Relaxed point defects in MoWS4 (Pnma)

Each is one defect in a periodic cell, named by the atoms that it adds and removes. Nearby atoms may have rearranged, and its site needn't be the most stable one. Unless it was free, the lattice is the bulk crystal's, which may come from another functional.

One interstitial H atom (HMo24S96W24, charge +1), loosely relaxed in r2SCAN+rVV10:
145
Lattice="-10.9832 0 0 -5.4916 9.5267 0 0 0 -25.1053" pbc="T T T"
S -3.196 0.808 -23.554
S -11.437 2.399 -23.554
S -5.943 2.394 -23.557
S -8.682 3.984 -23.554
S -3.192 3.981 -23.553
S -11.435 5.57 -23.557
S -5.943 5.567 -23.559
S -14.172 7.154 -23.555
S -8.685 7.157 -23.555
S -11.436 8.744 -23.557
S -5.943 8.746 -23.558
S -8.679 0.807 -23.55
Mo -10.523 0.808 -21.993
Mo -5.033 0.805 -21.998
W -7.764 2.398 -21.996
W -2.277 2.394 -21.996
Mo -10.521 3.984 -21.997
Mo -5.032 3.981 -21.998
W -13.256 5.569 -21.997
W -7.764 5.572 -21.998
Mo -10.524 7.157 -21.998
Mo -5.029 7.155 -22.001
W -13.256 8.742 -21.996
W -7.768 8.747 -21.999
S -8.682 0.806 -20.441
S -3.193 0.804 -20.44
S -11.436 2.395 -20.437
S -5.944 2.394 -20.437
S -8.682 3.984 -20.439
S -3.193 3.981 -20.44
S -11.435 5.57 -20.437
S -5.942 5.571 -20.439
S -14.176 7.155 -20.441
S -8.682 7.159 -20.442
S -11.436 8.744 -20.436
S -5.944 8.743 -20.441
S -11.438 0.798 -17.226
S -5.947 0.798 -17.226
S -8.699 2.385 -17.229
S -3.207 2.385 -17.229
S -11.438 3.973 -17.226
S -5.947 3.973 -17.226
S -8.699 5.561 -17.229
S -3.207 5.561 -17.229
S -11.438 7.149 -17.226
S -5.947 7.149 -17.226
S -14.19 8.736 -17.229
S -8.699 8.736 -17.229
Mo -7.786 0.798 -15.67
Mo -2.295 0.798 -15.67
W -10.52 2.386 -15.67
W -5.028 2.386 -15.67
Mo -7.786 3.973 -15.671
Mo -2.295 3.973 -15.67
W -10.52 5.562 -15.67
W -5.028 5.562 -15.67
Mo -13.278 7.149 -15.67
Mo -7.786 7.149 -15.67
W -16.011 8.737 -15.67
W -10.52 8.737 -15.67
S -11.438 0.798 -14.114
S -5.946 0.798 -14.114
S -8.698 2.385 -14.11
S -3.207 2.385 -14.11
S -11.438 3.973 -14.113
S -5.946 3.973 -14.114
S -8.698 5.561 -14.11
S -3.207 5.561 -14.11
S -11.438 7.149 -14.114
S -5.946 7.149 -14.114
S -14.19 8.736 -14.11
S -8.698 8.736 -14.11
S -7.773 0.791 -10.994
S -2.282 0.791 -10.994
S -10.525 2.378 -10.991
S -5.034 2.378 -10.991
S -13.264 3.967 -10.994
S -7.773 3.966 -10.994
S -10.525 5.554 -10.991
S -5.033 5.555 -10.991
S -13.265 7.142 -10.994
S -7.773 7.142 -10.994
S -10.525 8.729 -10.991
S -5.034 8.73 -10.99
W -5.951 0.79 -9.434
W -0.46 0.79 -9.434
Mo -8.685 2.379 -9.433
Mo -3.193 2.379 -9.433
W -11.443 3.965 -9.434
W -5.951 3.966 -9.434
Mo -14.176 5.554 -9.433
Mo -8.685 5.554 -9.433
W -11.443 7.141 -9.434
W -5.951 7.141 -9.433
Mo -14.176 8.73 -9.433
Mo -8.685 8.73 -9.433
S -7.772 0.791 -7.875
S -2.281 0.791 -7.875
S -10.524 2.378 -7.878
S -5.033 2.379 -7.879
S -13.264 3.966 -7.875
S -7.772 3.966 -7.875
S -10.524 5.554 -7.878
S -5.033 5.554 -7.879
S -13.264 7.142 -7.875
S -7.772 7.142 -7.875
S -10.524 8.73 -7.879
S -5.033 8.731 -7.877
S -5.062 0.787 -4.676
S -7.809 2.375 -4.678
S -2.326 2.379 -4.673
S -10.562 3.966 -4.675
S -5.064 3.959 -4.68
S -13.308 5.549 -4.672
S -7.821 5.544 -4.673
S -10.559 7.136 -4.679
S -5.066 7.126 -4.684
S -13.3 8.722 -4.68
S -7.825 8.719 -4.68
S -10.555 0.787 -4.634
W -8.684 0.782 -3.114
W -3.24 0.785 -3.117
Mo -11.492 2.412 -3.101
Mo -5.974 2.377 -3.115
W -8.738 3.956 -3.115
W -3.249 3.961 -3.114
Mo -5.975 5.542 -3.118
Mo -11.467 5.554 -3.113
W -14.228 7.137 -3.119
W -8.742 7.135 -3.118
Mo -11.466 8.721 -3.116
Mo -6.001 8.68 -3.116
S -10.561 0.77 -1.648
S -5.06 0.785 -1.556
S -7.802 2.382 -1.552
S -5.067 3.962 -1.553
S -7.819 5.546 -1.561
S -13.312 5.554 -1.558
S -10.556 7.14 -1.553
S -5.064 7.115 -1.551
S -13.293 8.712 -1.553
S -7.834 8.714 -1.555
S -2.346 2.382 -1.549
S -10.554 3.983 -1.545
H -10.543 0.688 -0.299

One interstitial H atom (HMo24S96W24, charge -1), loosely relaxed in r2SCAN+rVV10:
145
Lattice="-10.9832 0 0 -5.4916 9.5267 0 0 0 -25.1053" pbc="T T T"
S -11.459 2.375 -23.55
S -8.707 0.786 -23.544
S -3.217 0.783 -23.548
S -5.967 2.376 -23.546
S -8.706 3.964 -23.542
S -3.214 3.963 -23.547
S -11.459 5.549 -23.545
S -5.967 5.55 -23.547
S -14.196 7.14 -23.542
S -8.706 7.14 -23.542
S -11.457 8.726 -23.546
S -5.966 8.727 -23.546
Mo -10.548 0.789 -21.985
Mo -5.053 0.786 -21.986
W -7.79 2.373 -21.986
W -2.298 2.375 -21.986
Mo -10.548 3.963 -21.985
Mo -5.052 3.963 -21.985
W -13.28 5.55 -21.986
W -7.787 5.552 -21.981
Mo -10.546 7.14 -21.984
Mo -5.056 7.137 -21.984
W -13.28 8.729 -21.98
W -7.79 8.728 -21.987
S -8.71 0.788 -20.428
S -3.216 0.787 -20.43
S -11.46 2.376 -20.427
S -5.967 2.375 -20.427
S -8.707 3.962 -20.43
S -3.214 3.963 -20.43
S -5.966 5.548 -20.425
S -11.46 5.55 -20.425
S -14.198 7.138 -20.43
S -8.707 7.14 -20.428
S -11.457 8.728 -20.423
S -5.967 8.727 -20.427
S -11.428 0.797 -17.218
S -5.936 0.797 -17.218
S -8.688 2.385 -17.221
S -3.197 2.385 -17.222
S -11.428 3.973 -17.218
S -5.936 3.973 -17.218
S -14.18 5.56 -17.222
S -8.688 5.56 -17.222
S -11.428 7.148 -17.218
S -5.936 7.148 -17.218
S -14.18 8.736 -17.221
S -8.689 8.736 -17.222
Mo -7.776 0.797 -15.661
Mo -2.285 0.797 -15.662
W -10.51 2.386 -15.662
W -5.018 2.386 -15.662
Mo -13.268 3.973 -15.662
Mo -7.777 3.973 -15.661
W -10.51 5.561 -15.662
W -5.018 5.561 -15.662
Mo -13.268 7.148 -15.661
Mo -7.777 7.148 -15.661
W -16.001 8.737 -15.662
W -10.51 8.737 -15.662
S -11.428 0.798 -14.105
S -5.936 0.798 -14.105
S -8.689 2.385 -14.101
S -3.197 2.385 -14.101
S -11.428 3.973 -14.104
S -5.936 3.973 -14.105
S -14.18 5.561 -14.101
S -8.689 5.561 -14.101
S -11.428 7.149 -14.105
S -5.936 7.149 -14.105
S -14.18 8.736 -14.101
S -8.689 8.736 -14.101
S -7.786 0.782 -10.989
S -2.295 0.781 -10.989
S -10.538 2.369 -10.985
S -5.047 2.369 -10.984
S -7.786 3.958 -10.988
S -2.294 3.957 -10.988
S -10.538 5.545 -10.983
S -5.047 5.544 -10.984
S -13.278 7.133 -10.988
S -7.787 7.133 -10.988
S -10.538 8.72 -10.986
S -5.047 8.72 -10.985
W -5.965 0.78 -9.428
W -0.474 0.78 -9.429
Mo -8.698 2.37 -9.428
Mo -3.206 2.369 -9.429
W -11.456 3.956 -9.427
W -5.965 3.957 -9.427
Mo -8.698 5.545 -9.427
Mo -3.206 5.545 -9.428
W -11.456 7.133 -9.428
W -5.965 7.132 -9.428
Mo -14.19 8.721 -9.429
Mo -8.699 8.721 -9.428
S -7.786 0.781 -7.868
S -2.294 0.781 -7.867
S -10.539 2.368 -7.873
S -5.046 2.369 -7.87
S -7.786 3.957 -7.867
S -2.294 3.957 -7.868
S -10.539 5.546 -7.869
S -5.047 5.545 -7.871
S -13.278 7.134 -7.868
S -7.786 7.133 -7.867
S -10.539 8.721 -7.871
S -5.047 8.72 -7.872
S -10.518 0.765 -4.672
S -5.036 0.764 -4.661
S -7.785 2.363 -4.666
S -2.298 2.356 -4.673
S -10.519 3.929 -4.706
S -5.047 3.951 -4.673
S -13.303 5.535 -4.702
S -7.794 5.547 -4.657
S -10.517 7.143 -4.658
S -5.035 7.128 -4.67
S -13.267 8.711 -4.657
S -7.794 8.704 -4.654
Mo -11.447 5.517 -3.202
W -8.699 0.775 -3.109
W -3.212 0.776 -3.106
Mo -11.433 2.363 -3.124
Mo -5.946 2.364 -3.113
W -8.719 3.952 -3.118
W -3.214 3.953 -3.125
Mo -5.949 5.543 -3.11
W -14.189 7.114 -3.118
W -8.717 7.137 -3.073
Mo -11.418 8.713 -3.075
Mo -5.943 8.714 -3.112
S -10.524 0.782 -1.553
S -7.792 2.372 -1.556
S -2.288 2.375 -1.567
S -10.541 3.982 -1.571
S -5.028 3.955 -1.554
S -13.244 5.538 -1.579
S -7.784 5.526 -1.55
S -5.025 7.124 -1.553
S -13.289 8.71 -1.551
S -5.025 0.787 -1.535
S -7.778 8.727 -1.539
S -10.456 7.252 -1.387
H -9.909 8.253 -0.48

One interstitial H atom (HMo24S96W24, atomic moments summing to 0.8 μB), loosely relaxed in r2SCAN+rVV10:
145
Lattice="-10.9832 0 0 -5.4916 9.5267 0 0 0 -25.1053" pbc="T T T"
S -8.692 0.813 -23.535
S -3.205 0.811 -23.544
S -11.448 2.398 -23.547
S -5.956 2.4 -23.548
S -8.695 3.988 -23.544
S -3.204 3.987 -23.545
S -11.448 5.574 -23.549
S -5.956 5.575 -23.547
S -14.188 7.164 -23.544
S -8.696 7.163 -23.543
S -5.96 8.747 -23.537
S -11.448 8.75 -23.547
Mo -10.536 0.811 -21.983
Mo -5.045 0.812 -21.987
W -7.775 2.404 -21.983
W -2.286 2.399 -21.988
Mo -10.535 3.987 -21.988
Mo -5.043 3.987 -21.988
W -13.269 5.576 -21.988
W -7.778 5.576 -21.987
Mo -10.537 7.162 -21.988
Mo -5.043 7.161 -21.984
W -13.268 8.749 -21.985
W -7.782 8.751 -21.982
S -8.694 0.812 -20.429
S -3.206 0.813 -20.43
S -11.449 2.4 -20.428
S -5.954 2.401 -20.426
S -8.696 3.989 -20.43
S -3.203 3.987 -20.432
S -11.448 5.574 -20.429
S -5.956 5.573 -20.427
S -14.186 7.161 -20.43
S -8.698 7.161 -20.43
S -11.447 8.75 -20.427
S -5.957 8.749 -20.425
S -11.433 0.808 -17.22
S -5.941 0.808 -17.22
S -8.694 2.395 -17.223
S -3.202 2.395 -17.223
S -11.433 3.983 -17.22
S -5.942 3.983 -17.22
S -14.185 5.571 -17.223
S -8.694 5.571 -17.223
S -11.433 7.159 -17.22
S -5.942 7.159 -17.22
S -14.185 8.747 -17.223
S -8.694 8.747 -17.223
Mo -7.781 0.808 -15.664
Mo -2.29 0.808 -15.664
W -10.515 2.396 -15.664
W -5.023 2.396 -15.664
Mo -13.273 3.983 -15.664
Mo -7.781 3.983 -15.664
W -10.515 5.572 -15.664
W -5.023 5.572 -15.664
Mo -13.273 7.159 -15.664
Mo -7.781 7.159 -15.664
W -16.006 8.747 -15.664
W -10.515 8.747 -15.664
S -11.433 0.808 -14.108
S -5.941 0.808 -14.108
S -8.693 2.395 -14.104
S -3.202 2.395 -14.104
S -11.433 3.983 -14.107
S -5.941 3.983 -14.107
S -14.185 5.571 -14.104
S -8.693 5.571 -14.104
S -11.433 7.159 -14.108
S -5.941 7.159 -14.108
S -14.185 8.747 -14.104
S -8.693 8.747 -14.104
S -7.77 0.789 -11
S -2.278 0.789 -11
S -10.522 2.376 -10.996
S -5.03 2.376 -10.997
S -13.261 3.964 -11
S -7.77 3.964 -11
S -10.522 5.552 -10.997
S -5.03 5.552 -10.996
S -13.262 7.14 -11.001
S -7.769 7.139 -11
S -10.522 8.727 -10.997
S -5.03 8.727 -10.997
W -5.948 0.788 -9.441
W -0.457 0.788 -9.44
Mo -8.682 2.376 -9.44
Mo -3.19 2.376 -9.44
W -11.44 3.963 -9.44
W -5.948 3.963 -9.44
Mo -14.173 5.552 -9.44
Mo -8.681 5.552 -9.44
W -11.44 7.139 -9.441
W -5.948 7.139 -9.44
Mo -14.173 8.728 -9.44
Mo -8.681 8.727 -9.441
S -7.769 0.789 -7.881
S -2.278 0.788 -7.881
S -10.521 2.376 -7.884
S -5.03 2.376 -7.885
S -13.261 3.965 -7.881
S -7.769 3.964 -7.881
S -10.521 5.553 -7.886
S -5.029 5.552 -7.884
S -13.26 7.14 -7.881
S -7.769 7.14 -7.881
S -16.013 8.728 -7.884
S -10.521 8.728 -7.885
S -10.566 0.793 -4.656
S -5.075 0.796 -4.681
S -7.831 2.38 -4.672
S -2.356 2.389 -4.702
S -10.565 3.989 -4.704
S -5.086 3.971 -4.688
S -13.322 5.564 -4.686
S -7.831 5.558 -4.678
S -10.563 7.155 -4.686
S -5.081 7.15 -4.681
S -13.32 8.741 -4.677
S -7.823 8.736 -4.671
Mo -11.497 2.418 -3.175
W -8.737 0.788 -3.105
W -3.25 0.798 -3.122
Mo -5.989 2.384 -3.122
W -8.75 3.967 -3.121
W -3.262 3.974 -3.135
Mo -11.478 5.566 -3.133
Mo -5.99 5.554 -3.126
W -14.238 7.146 -3.127
W -8.746 7.146 -3.122
Mo -11.475 8.734 -3.124
Mo -5.985 8.724 -3.103
S -5.071 0.798 -1.563
S -7.821 2.392 -1.561
S -2.33 2.392 -1.581
S -10.576 3.968 -1.575
S -5.074 3.97 -1.564
S -13.319 5.557 -1.576
S -7.831 5.556 -1.566
S -10.566 7.144 -1.564
S -5.073 7.129 -1.561
S -13.308 8.723 -1.563
S -7.838 8.735 -1.561
S -10.517 0.711 -1.466
H -15.522 9.384 -0.471
